Relaxed structures: amorphous As27S73

A learned potential made each cell by melting and quenching, and DFT then relaxed it at 0 K.

A cell of the glass, with its volume free (As26S71), relaxed in r2SCAN+rVV10:
97
Lattice="13.5943 0 0 0 13.5943 0 0 0 13.5943" pbc="T T T"
As 8.366 6.615 0.045
S 1.44 8.922 0.107
As 9.237 11.66 0.283
As 3.897 1.959 0.413
S 3.27 5.463 0.354
S 3.061 9.819 0.626
S 9.145 1.597 0.946
S 11.092 8.486 0.909
S 4.56 8.591 0.938
As 0.814 2.085 1.014
S 10.494 6.525 0.982
S 7.82 10.101 1.032
S 13.358 4.065 1.126
S 5.627 12.653 1.316
As 6.786 2.816 1.726
S 9.451 13.512 1.897
S 12.586 1.041 1.991
S 7.078 6.46 1.968
S 12.584 10.934 2.108
S 4.463 2.936 2.323
S 1.779 12.562 2.393
As 11.803 3.074 2.513
S 4.892 11.552 2.914
As 11.439 9.224 3.078
As 0.957 10.577 3.185
As 8.553 7.321 3.413
S 2.177 7.421 3.414
S 6.619 1.211 3.478
S 3.411 12.745 3.632
S 9.893 10.836 3.682
S 0.234 7.138 3.844
S 8.385 0.374 4.097
S 7.18 8.959 4.207
S 1.148 2.466 4.294
S 3.107 5.777 4.398
S 4.964 6.494 4.549
S 12.959 3.387 4.558
S 9.701 1.656 4.719
As 12.998 13.107 5.05
S 10.629 5.389 5.063
S 8.605 5.713 5.055
S 8.708 9.995 5.121
S 0.467 11.107 5.325
S 1.203 0.84 5.558
As 0.288 7.864 6.073
S 4.031 9.603 6.065
S 5.574 12.869 6.279
S 11.759 8.572 6.369
As 5.3 7.746 6.503
S 7.09 2.28 6.869
S 3.84 2.914 6.942
S 13.377 5.906 7.105
As 11.181 6.442 7.053
S 12.267 12.863 7.208
S 8.757 12.86 7.524
As 4.915 11.093 7.586
S 11.829 1.2 7.735
S 5.624 3.388 7.787
S 4.012 6.398 7.793
S 6.916 10.028 7.89
As 6.768 0.314 7.955
As 2.8 1.33 8.322
S 1.117 2.841 8.488
As 2.73 7.719 9.095
S 13.15 1.731 9.213
S 9.221 12.156 9.377
As 9.771 3.655 9.514
S 10.642 8.396 9.498
S 8.177 5.288 9.714
As 12.276 9.922 9.802
As 7.198 11.121 9.863
As 6.159 7.865 10.032
S 4.214 9.098 10.21
S 3.87 1.75 10.313
S 12.643 5.061 10.293
S 2.478 5.984 10.589
S 4.536 13.433 10.617
S 8.53 2.175 10.678
S 0.13 8.433 10.713
S 1.508 12.118 10.954
S 7.564 9.284 11.153
S 11.223 3.944 11.256
As 7.158 3.953 11.281
S 10.489 7.654 11.383
S 11.813 12.802 11.469
S 11.412 10.812 11.742
S 5.786 6.492 11.833
As 12.558 6.793 11.794
S 3.288 12.446 11.927
As 3.574 7.01 12.312
S 0.419 1.568 12.365
S 7.72 12.533 12.489
As 0.163 12.971 12.648
S 2.76 3.75 12.967
S 8.487 4.42 13.148
S 6.089 1.904 13.343
As 6.166 11.032 13.357

A cell of the glass, with its volume free (As28S75), relaxed in r2SCAN+rVV10:
103
Lattice="13.9947 0 0 0 13.9947 0 0 0 13.9947" pbc="T T T"
S 9.691 3.08 0.18
S 12.881 9.839 0.331
S 12.192 5.998 0.38
S 11.079 1.631 0.599
As 0.351 6.701 0.699
S 5.057 11.99 0.86
S 9.978 13.928 0.939
S 0.885 4.556 1.339
S 3.141 9.039 1.287
S 6.916 4.4 1.573
As 7.415 6.648 1.633
S 2.107 0.916 1.737
S 0.112 1.216 1.722
As 5.195 9.925 1.748
S 9.864 10.179 1.672
S 6.851 12.393 1.733
S 3.604 7.081 1.792
As 12.694 4.407 1.926
As 11.996 10.902 2.12
As 8.835 3.488 2.292
S 9.53 6.585 2.434
S 1.114 11.336 2.544
S 7.659 1.536 2.613
S 9.275 0.28 2.853
S 2.941 2.213 3.142
As 0.593 9.159 3.242
As 13.091 13.96 3.384
S 4.282 7.185 3.707
S 12.41 9.425 3.804
S 13.213 5.468 3.921
S 4.755 10.759 3.869
As 6.814 11.594 3.975
S 4.241 1.007 4.134
S 0.836 12.659 4.061
S 8.864 6.516 4.435
S 13.589 1.58 4.912
S 11.698 4.94 5.175
S 6.684 13.603 5.172
As 2.563 7.115 5.293
S 1.545 9.184 5.261
As 6.182 4.595 5.463
S 10.589 6.672 5.483
S 9.013 3.081 5.822
S 9.368 10.049 5.762
As 3.063 0.524 6.067
As 11.251 11.402 6.073
As 10.848 0.519 6.225
S 7.057 2.698 6.438
S 4.141 4.448 6.441
S 3.219 12.262 6.392
S 13.09 0.6 6.644
S 3.999 8.023 6.731
S 6.901 6.209 6.897
S 6.402 10.609 7.103
As 5.978 13.092 7.242
S 10.193 2.376 7.32
S 12.391 9.993 7.387
S 8.276 10.185 7.505
S 4.618 0.928 7.651
S 10.492 12.796 7.682
S 13.16 6.34 7.779
As 4.848 6.181 7.868
As 2.519 12.538 8.63
S 7.663 13.727 8.589
S 12.301 4.849 8.848
S 9.926 7.597 8.817
S 1.401 10.576 8.802
As 13.302 11.475 8.867
As 9.985 5.296 9.041
S 0.062 7.51 9.205
S 2.013 6.813 9.329
S 5.955 8.409 9.561
As 3.996 9.64 9.769
S 4.364 11.968 9.783
S 1.97 4.864 9.882
S 12.461 0.969 10.136
As 6.659 1.071 10.146
S 6.94 5.511 10.265
S 8.507 2.312 10.374
As 10.515 10.448 10.459
S 9.802 8.294 10.738
S 12.771 10.296 10.727
S 2.656 1.798 10.882
S 10.164 4.917 11.235
S 13.175 2.478 11.299
As 5.287 7.263 11.437
S 11.336 13.776 11.355
As 7.993 4.202 11.657
S 0.577 13.291 11.847
S 3.925 9.29 11.933
S 6.965 13.556 11.856
As 4.425 2.727 11.992
As 1.484 4.664 12.139
As 0.982 1.492 12.404
S 1.236 6.842 12.61
S 9.89 10.946 12.561
S 12.798 13.175 12.795
S 6.622 8.357 12.953
S 3.528 4.466 13.132
S 6.798 0.951 13.329
S 8.153 7.1 13.525
S 4.806 1.274 13.715
As 10.703 9.204 13.801

A cell of the glass, with its volume free (As26S71), relaxed in r2SCAN+rVV10:
97
Lattice="13.7562 0 0 0 13.7562 0 0 0 13.7562" pbc="T T T"
S 11.331 4.742 0.11
S 6.732 5.821 0.215
S 10.163 12.206 0.357
S 4.783 6.385 0.511
S 5.619 2.661 0.589
S 12.51 3.333 1.032
S 2.284 9.042 0.967
S 8.447 8.637 1.084
S 10.511 8.377 1.153
As 5.196 12.984 1.152
S 0.048 13.278 1.269
As 3.546 2.358 1.531
As 8.664 3.812 1.555
S 7.392 13.07 1.693
As 2.525 11.123 1.859
S 4.793 11.035 2.241
S 6.722 2.887 2.34
S 0.496 1.079 2.411
S 4.112 0.483 2.747
S 0.091 5.591 3.074
S 2.876 6.152 3.144
As 11.88 3.319 3.239
S 9.712 2.73 3.269
S 9.738 10.743 3.267
As 10.657 8.617 3.423
S 12.915 8.884 3.391
S 11.824 5.585 3.479
As 5.765 7.508 3.57
S 1.945 10.565 3.991
As 13.482 11.003 4.049
S 4.598 5.645 4.091
S 0.581 0.603 4.435
S 7.673 6.82 4.614
S 7.369 0.425 4.784
As 1.285 6.469 4.813
S 8.438 10.829 4.857
S 4.911 9.002 5.107
S 12.416 0.443 5.193
S 4.055 1.705 5.506
As 9.074 12.881 5.593
S 1.486 4.523 6.019
S 11.888 2.208 6.078
S 7.012 5.725 6.231
S 3.257 0.125 6.307
S 13.729 10.843 6.324
S 10.154 8.501 6.624
S 4.735 12.51 6.632
S 4.199 7.898 6.669
As 6.434 0.393 6.807
S 12.423 5.969 6.755
S 11.786 11.353 6.827
S 10.545 6.625 7.29
As 6.206 7.362 7.626
S 8.024 12.732 7.604
S 1.763 5.258 7.893
S 10.956 9.915 7.958
S 0.049 0.328 8.155
As 12.761 2.33 8.225
S 7.836 3.2 8.512
As 13.463 5.883 8.801
S 5.065 5.903 8.928
As 9.981 3.756 8.961
S 0.406 7.987 9.138
S 1.647 0.653 9.382
S 10.897 1.717 9.401
S 5.773 0.656 9.741
S 4.91 2.53 9.747
S 8.263 9.207 10.133
S 5.213 10.061 10.054
As 3.701 11.725 10.395
S 6.326 5.67 10.514
As 6.877 3.427 10.552
S 11.091 8.016 10.634
As 7.129 11.142 10.576
S 10.383 11.71 10.644
S 13.594 10.546 10.906
S 1.291 3.332 11.01
S 9.688 4.703 11.018
As 13.279 8.326 11.218
S 1.113 13.725 11.233
S 5.07 13.331 11.321
S 3.006 7.849 11.595
As 9.891 9.662 11.641
S 0.563 4.958 12.044
As 11.446 12.757 12.317
As 10.613 3.155 12.413
As 3.636 5.82 12.362
S 2.923 11.181 12.445
As 0.929 1.78 12.668
S 7.101 10.919 12.847
S 13.05 11.128 12.788
As 3.928 9.254 13.147
S 3.081 1.373 13.303
S 7.781 7.464 13.299
As 8.152 12.894 13.309
S 8.873 2.303 13.601
S 1.801 5.275 13.651

A cell of the glass, with its volume free (As28S75), relaxed in r2SCAN+rVV10:
103
Lattice="13.8939 0 0 0 13.8939 0 0 0 13.8939" pbc="T T T"
As 8.27 7.322 0.32
As 3.212 7.87 0.292
S 8.403 2.539 0.431
As 4.033 0.57 0.464
As 11.476 13.624 0.534
As 7.232 4.459 0.727
S 3.378 2.667 0.927
S 1.945 9.677 0.885
S 12.127 11.51 1.211
As 12.779 5.391 1.381
S 6.297 7.879 1.403
S 0.322 3.658 1.459
S 8.726 10.65 1.574
As 4.427 11.662 1.831
S 8.745 5.704 1.877
S 0.38 6.732 2.428
S 10.127 13.815 2.36
S 11.247 8.117 2.713
S 13.209 8.524 2.742
S 6.346 12.652 2.711
As 10.464 11.606 2.758
S 2.814 12.77 3.035
S 7.433 10.974 3.126
S 11.695 4.598 3.301
S 4.269 9.912 3.296
S 13.315 0.656 3.787
As 7.016 3.422 3.927
S 3.772 5.971 4.14
S 5.458 1.83 4.158
As 2.421 10.873 4.223
S 2.137 2.515 4.321
As 5.963 6.541 4.408
S 8.913 2.244 4.592
S 13.185 4.087 4.574
S 10.617 7.397 4.628
S 8.361 0.321 4.976
S 8.925 8.409 5.043
As 1.276 0.62 5.187
S 12.952 11.291 5.294
As 12.071 0.885 5.641
As 3.952 2.756 5.627
S 13.853 5.759 5.592
S 6.715 4.793 5.692
As 4.656 13.095 5.897
As 3.292 7.272 5.963
S 5.467 7.939 6.124
S 9.449 10.162 6.055
S 11.589 12.582 6.161
S 3.105 11.512 6.298
S 10.063 4.68 6.478
S 12.993 9.671 6.568
S 13.875 1.425 6.898
S 8.717 13.759 6.941
S 3.587 0.917 6.98
S 0.904 9.455 7.488
S 10.93 6.023 7.724
S 5.85 12.398 7.742
S 3.123 5.868 7.751
As 13.211 5.994 7.758
As 9.005 3.143 7.869
S 9.011 10.072 8.023
S 7.014 0.145 8.059
S 5.551 3.367 8.468
As 5.211 5.612 8.618
S 0.409 12.603 8.718
S 10.902 2.266 8.766
S 13.883 4.118 8.883
S 4.142 9.617 8.88
S 10.543 9.175 9.136
As 0.698 10.536 9.521
S 8.624 4.368 9.718
S 2.952 11.058 9.732
S 10.906 12.498 9.709
S 4.258 2.578 9.87
As 12.817 13.65 10.104
As 10.793 3.926 10.342
As 9.054 7.878 10.265
S 5.356 8.784 10.301
S 0.915 5.153 10.392
As 6.791 10.565 10.538
S 4.311 5.558 10.749
As 12.642 7.516 11.234
S 5.291 13.443 11.303
S 4.868 3.714 11.452
S 1.921 0.861 11.672
S 10.497 6.887 11.72
S 10.458 2.178 11.809
S 8.308 9.458 11.816
As 11.059 11.559 11.789
S 13.457 5.467 11.902
S 13.161 12.492 12.04
S 2.362 7.979 12.065
S 5.635 11.586 12.2
S 0.547 2.092 12.538
S 7.538 5.742 12.749
As 1.034 9.716 12.687
S 5.735 0.851 12.765
S 9.806 13.02 13.007
S 12.891 8.682 13.127
S 2.427 13.438 13.166
As 1.756 3.754 13.582
S 10.352 2.859 13.742
S 5.246 8.89 13.855

A cell of the glass, with its volume free (As26S71), relaxed in r2SCAN+rVV10:
97
Lattice="13.7135 0 0 0 13.7135 0 0 0 13.7135" pbc="T T T"
S 1.66 13.521 0.225
S 0.189 5.602 0.272
S 8.797 1.504 0.428
S 9.093 6.509 0.363
S 12.752 8.568 0.391
S 5.545 8.683 0.521
S 4.652 11.955 1.139
S 3.464 3.606 1.197
As 2.344 11.589 1.204
S 12.321 11.748 1.183
S 6.697 4.034 1.743
S 2.451 7.704 1.695
S 10.404 11.197 1.934
As 2.465 0.733 2.138
As 4.654 7.274 2.072
S 11.019 4.358 2.31
As 10.348 6.543 2.258
S 8.356 1.07 2.378
As 6.191 1.865 2.413
As 1.698 5.685 2.368
S 12.705 1.213 2.784
S 0.824 2.126 2.909
S 2.075 12.501 3.263
S 8.411 6.406 3.446
S 13.649 6.482 3.598
S 4.941 8.899 3.735
S 10.588 10.833 3.903
As 12.509 4.544 4.025
S 11.923 9.204 4.019
S 3.36 5.564 4.281
S 12.351 0.233 4.546
S 6.226 2.455 4.556
S 3.219 9.027 4.786
As 9.11 4.9 5.052
As 4.119 1.685 5.175
S 11.199 5.675 5.51
S 7.092 10.786 5.53
S 13.107 9.792 5.585
As 2.514 7.01 5.712
As 6.746 7.353 5.721
S 4.934 13.263 5.773
S 11.553 1.542 5.92
S 8.185 9.09 5.927
S 1.616 0.193 6.595
S 1.791 11.908 6.615
S 8.283 6.051 6.832
S 13.057 2.486 6.942
As 13.074 7.837 6.864
S 3.89 2.729 7.109
As 7.839 12.255 7.119
As 5.962 3.838 7.205
S 9.938 11.387 7.266
S 7.251 1.953 7.452
S 4.034 6.546 7.492
S 5.487 7.974 7.516
S 4.832 13.124 7.79
S 0.847 5.351 8.044
As 3.419 11.323 8.087
S 0.863 8.834 8.228
S 12.66 12.892 8.188
S 9.787 3.541 8.257
S 11.252 7.828 8.299
As 0.306 0.942 8.401
S 7.324 11.378 9.176
As 1.517 6.884 9.326
As 7.978 2.771 9.427
S 6.324 4.375 9.381
As 9.52 10.878 9.422
As 11.201 4.302 9.816
S 2.664 3.224 9.987
S 2.53 12.196 10.015
S 12.198 12.429 10.141
As 12.065 8.714 10.21
S 10.214 12.847 10.409
S 3.385 1.391 10.558
S 11.63 2.17 10.61
As 4.315 8.526 10.572
S 5.436 1.213 10.816
S 13.273 6.843 10.943
S 1.785 10.535 10.957
S 6.499 8.809 11.084
S 9.623 4.817 11.359
S 10.187 8.279 11.45
S 1.691 4.056 11.642
S 4.233 6.541 11.687
S 3.24 9.782 12.182
S 0.697 2.431 12.439
S 12.393 2.685 12.433
As 10.778 6.392 12.561
As 6.228 7.188 12.649
S 4.973 12.272 12.858
S 7.874 0.108 12.97
As 5.649 0.7 13.032
As 0.743 7.473 13.005
S 4.287 3.871 13.196
S 12.487 10.482 13.326
S 6.434 4.032 13.489

A cell of the glass, with its volume free (As28S75), relaxed in r2SCAN+rVV10:
103
Lattice="13.9479 0 0 0 13.9479 0 0 0 13.9479" pbc="T T T"
S 7.541 7.239 0.94
S 3.426 10.594 0.943
S 12.851 2.158 1.2
S 9.953 4.876 1.181
As 7.677 4.981 1.194
S 3.478 8.536 1.22
S 7.956 1.668 1.302
As 1.116 1.78 1.278
As 10.778 6.975 1.432
As 6.515 11.755 1.675
S 8.747 12.248 1.656
As 12.976 12.731 1.678
S 4.274 3.515 1.82
S 1.138 13.518 1.852
As 1.355 8.415 2.022
S 1.263 6.16 2.321
S 8.923 7.914 2.274
As 12.578 3.835 2.736
As 8.739 0.255 2.872
S 6.618 9.904 3.019
S 13.267 10.986 3.144
As 5.002 5.239 3.151
S 7.26 4.733 3.407
S 4.047 2.323 3.52
S 6.703 0.136 3.866
S 10.998 2.751 4.042
S 0.433 3.443 4.028
S 1.839 8.639 4.259
S 11.996 1.034 4.495
As 1.013 6.537 4.577
S 10.093 9.751 4.64
S 11.396 6.245 4.701
S 4.094 3.981 4.815
S 12.906 7.613 4.754
S 6.828 10.547 4.95
As 10.568 11.9 4.892
S 12.952 11.804 4.983
As 4.653 9.961 5.313
S 1.145 0.357 5.564
As 13.578 2.089 5.732
S 5.513 7.856 5.701
S 7.144 13.707 5.848
S 3.903 6.668 6.109
S 2.809 1.119 6.412
S 10.945 5.404 6.533
S 10.052 9.542 6.762
S 2.359 11.444 6.844
S 6.489 1.357 6.893
As 8.27 2.869 6.924
As 0.638 9.792 7.037
S 10.12 11.62 7.086
S 9.424 6.459 7.371
S 4.102 10.57 7.434
S 9.926 1.478 7.58
S 0.366 4.707 8.18
S 3.537 4.041 8.283
S 6.328 5.751 8.299
As 4.1 6.204 8.395
S 2.581 1.003 8.519
S 1.635 8.431 8.561
S 13.22 10.689 8.653
As 0.838 13.465 8.67
S 6.924 7.585 8.898
S 13.251 1.175 9.202
S 7.96 3.254 9.151
As 12.34 4.74 9.309
S 12.277 7.015 9.318
As 7.534 12.642 9.345
S 9.126 1.548 9.549
S 10.095 9.448 9.537
As 10.062 7.167 9.565
As 1.775 3.901 9.757
S 11.718 0.037 9.988
S 6.605 10.64 10.038
As 0.456 9.514 10.179
S 6.231 0.253 10.465
S 2.149 11.071 10.539
S 1.171 12.823 10.839
S 9.198 12.317 10.866
S 1.986 5.841 10.984
S 6.647 7.544 11.011
S 4.434 13.448 10.998
As 8.544 10.151 11.149
S 12.939 4.319 11.501
As 5.543 4.634 11.545
S 7.507 5.83 11.677
S 11.328 3.134 11.912
As 12.135 0.99 12.05
S 8.221 2.561 12.166
S 6.198 2.743 12.637
S 3.005 2.803 12.64
S 12.088 10.665 12.721
S 12.321 8.572 12.776
S 1.302 1.729 12.901
As 4.61 10.714 12.936
S 4.444 12.982 13.011
As 2.404 4.982 13.07
S 10.554 7.672 13.195
As 8.334 0.524 13.304
S 4.545 5.637 13.36
S 10.603 0.17 13.453
S 6.701 10.4 13.825
S 13.631 11.504 13.765
